Relaxed crystal structures

SrMn2As2 (I4/mmm), relaxed in r2SCAN+rVV10:
{"group": "I4/mmm", "cell": {"a": 4.063, "c": 12.979}, "sites": [["Sr", "2a", 0, 0, 0], ["Mn", "4d", 0, 0.5, 0.25], ["As", "4e", 0, 0, 0.3659]]}

ThMn2Si2 (I4/mmm), relaxed in r2SCAN+rVV10:
{"group": "I4/mmm", "cell": {"a": 4.052, "c": 10.642}, "sites": [["Th", "2a", 0, 0, 0], ["Mn", "4d", 0, 0.5, 0.25], ["Si", "4e", 0, 0, 0.3834]]}

RaMn2As2 (I4/mmm), relaxed in r2SCAN+rVV10:
{"group": "I4/mmm", "cell": {"a": 4.182, "c": 13.655}, "sites": [["Ra", "2a", 0, 0, 0], ["Mn", "4d", 0, 0.5, 0.25], ["As", "4e", 0, 0, 0.3568]]}

Mn2ZnAs2 (P42/nmc), relaxed in r2SCAN+rVV10:
{"group": "P4_2/nmc", "origin": 1, "cell": {"a": 4.118, "c": 11.686}, "sites": [["Zn", "2a", 0, 0, 0], ["Mn", "4c", 0, 0, 0.2553], ["As", "4d", 0, 0.5, 0.1228]]}

Mn2BeAs2 (P42/nmc), relaxed in r2SCAN+rVV10:
{"group": "P4_2/nmc", "origin": 1, "cell": {"a": 3.986, "c": 11.116}, "sites": [["Be", "2a", 0, 0, 0], ["Mn", "4c", 0, 0, 0.254], ["As", "4d", 0, 0.5, 0.11]]}

MgMn2As2 (P42/nmc), relaxed in r2SCAN+rVV10:
{"group": "P4_2/nmc", "origin": 1, "cell": {"a": 4.151, "c": 12.443}, "sites": [["Mg", "2a", 0, 0, 0], ["Mn", "4c", 0, 0, 0.2542], ["As", "4d", 0, 0.5, 0.132]]}
